Relaxed structures: Im-3m Fe(100) on F-43m ZnSe(100)

4 cells of Fe(100) on 2 of ZnSe(100), with [010] along [001]; the film is strained by −1.1% and −1.1% in the plane and +1.3% along its normal. The learned potential PET-MAD placed the film on the substrate, for up to three pairs of terminations. DFT then relaxed up to 6 Å on each side of the interface, with the rest of the substrate held and the rest of the film rigid, and the same atoms of each slab alone.

The interface (Fe36Se14Zn14), relaxed in r2SCAN+rVV10:
64
Lattice="3.9914 3.9914 0 -3.9914 3.9914 0 0 0 44.8" pbc="T T F"
Zn 1.99 2.002 7.233
Se -0.246 1.996 7.356
Se 0.238 5.988 7.352
Zn -0.005 3.993 8.819
Zn 3.988 3.991 8.819
Se -2 4.002 10.248
Se 1.991 3.98 10.247
Zn -1.996 1.996 11.659
Zn 1.996 1.996 11.659
Se 0 1.996 13.07
Se 0 5.987 13.07
Zn 0 0 14.482
Zn 0 3.991 14.482
Se -1.996 3.991 15.893
Se 1.996 3.991 15.893
Zn -1.996 1.996 17.304
Zn 1.996 1.996 17.304
Se 0 1.996 18.715
Se 0 5.987 18.715
Zn 0.007 3.991 20.123
Zn 3.984 3.991 20.123
Se -1.997 3.992 21.523
Se 1.996 3.991 21.554
Zn -1.995 1.996 22.955
Zn 1.996 1.996 22.956
Se -0.001 1.996 24.49
Se 0.001 5.988 24.49
Zn -1.994 3.989 25.119
Fe 1.997 2.15 26.406
Fe 0.163 3.99 26.36
Fe 3.831 3.992 26.359
Fe 1.996 5.829 26.407
Fe -1.995 3.991 27.776
Fe 0.001 1.995 27.873
Fe 1.997 3.99 27.924
Fe 0.001 5.986 27.873
Fe -1.994 2.024 29.308
Fe -3.962 3.991 29.312
Fe -0.027 3.99 29.312
Fe -1.994 5.957 29.308
Fe 0.001 1.995 30.757
Fe -1.994 3.99 30.773
Fe 1.997 3.99 30.761
Fe 0.001 5.986 30.757
Fe -1.994 1.995 32.206
Fe -3.99 3.99 32.206
Fe 0.001 3.99 32.206
Fe -1.994 5.986 32.206
Fe 0.001 1.995 33.651
Fe -1.994 3.99 33.651
Fe 1.997 3.99 33.651
Fe 0.001 5.986 33.651
Fe -1.994 1.995 35.097
Fe -3.99 3.99 35.097
Fe 0.001 3.99 35.097
Fe -1.994 5.986 35.097
Fe 0.001 1.995 36.542
Fe -1.994 3.99 36.542
Fe 1.997 3.99 36.542
Fe 0.001 5.986 36.542
Fe -1.994 1.995 37.988
Fe -3.99 3.99 37.988
Fe 0.001 3.99 37.988
Fe -1.994 5.986 37.988

The strained slab of Im-3m Fe(100) alone (Fe36), relaxed in r2SCAN+rVV10:
36
Lattice="3.9914 3.9914 0 -3.9914 3.9914 0 0 0 25.6" pbc="T T F"
Fe -1.993 1.992 7.037
Fe -3.988 3.988 7.037
Fe 0.003 3.988 7.037
Fe -1.992 5.984 7.037
Fe 0.003 1.993 8.432
Fe -1.993 3.989 8.432
Fe 1.999 3.989 8.432
Fe 0.003 5.984 8.432
Fe -1.993 1.993 9.902
Fe -3.988 3.989 9.902
Fe 0.003 3.989 9.902
Fe -1.993 5.984 9.902
Fe 0.003 1.993 11.35
Fe -1.993 3.988 11.35
Fe 1.999 3.988 11.35
Fe 0.003 5.984 11.35
Fe -1.993 1.993 12.8
Fe -3.988 3.988 12.8
Fe 0.003 3.988 12.8
Fe -1.993 5.984 12.8
Fe 0.003 1.993 14.245
Fe -1.993 3.988 14.245
Fe 1.999 3.988 14.245
Fe 0.003 5.984 14.245
Fe -1.993 1.993 15.691
Fe -3.988 3.988 15.691
Fe 0.003 3.988 15.691
Fe -1.993 5.984 15.691
Fe 0.003 1.993 17.136
Fe -1.993 3.988 17.136
Fe 1.999 3.988 17.136
Fe 0.003 5.984 17.136
Fe -1.993 1.993 18.582
Fe -3.988 3.988 18.582
Fe 0.003 3.988 18.582
Fe -1.993 5.984 18.582

The interface (Fe36Se14Zn14), relaxed in r2SCAN+rVV10:
64
Lattice="3.9914 3.9914 0 -3.9914 3.9914 0 0 0 46.08" pbc="T T F"
Se -0.01 1.993 6.836
Zn -0.003 0.492 8.562
Zn 0 3.499 8.558
Se -1.997 3.993 9.879
Se 1.991 3.994 9.882
Zn -1.974 5.989 11.309
Zn 1.976 5.99 11.311
Se 0 1.996 12.715
Se 0 5.987 12.715
Zn 0 0 14.127
Zn 0 3.991 14.127
Se -1.996 3.991 15.538
Se 1.996 3.991 15.538
Zn -1.996 1.996 16.949
Zn 1.996 1.996 16.949
Se 0 1.996 18.36
Se 0 5.987 18.36
Zn 0 0 19.771
Zn 0 3.991 19.771
Se -1.996 3.944 21.15
Se 1.996 3.99 21.21
Zn -1.995 5.911 22.538
Zn -1.995 2.019 22.639
Se 0.055 1.993 24.008
Se -0.053 5.985 24.009
Zn 0.596 4.049 25.417
Zn 3.396 4.049 25.417
Se -1.994 3.053 26.508
Fe 1.997 4.734 27.541
Fe 0.14 2.986 27.748
Fe -0.134 6.98 27.75
Fe -1.99 5.114 27.793
Fe -0.02 0.96 29.168
Fe -1.993 2.927 29.151
Fe 1.999 2.959 29.232
Fe 0.026 4.951 29.167
Fe -0.014 2.949 30.622
Fe -1.992 4.931 30.62
Fe 1.999 4.956 30.63
Fe 0.02 6.94 30.623
Fe 0.004 0.951 32.073
Fe -1.992 2.949 32.079
Fe 1.999 2.946 32.08
Fe 0.002 4.943 32.073
Fe 0.004 2.945 33.523
Fe -1.992 4.941 33.523
Fe 1.999 4.941 33.523
Fe 0.004 6.936 33.523
Fe 0.004 0.949 34.968
Fe -1.992 2.945 34.968
Fe 1.999 2.945 34.968
Fe 0.003 4.941 34.968
Fe 0.004 2.945 36.414
Fe -1.992 4.941 36.414
Fe 1.999 4.941 36.414
Fe 0.004 6.936 36.414
Fe 0.004 0.949 37.859
Fe -1.992 2.945 37.859
Fe 1.999 2.945 37.859
Fe 0.003 4.941 37.859
Fe 0.004 2.945 39.304
Fe -1.992 4.941 39.304
Fe 1.999 4.941 39.304
Fe 0.004 6.936 39.304
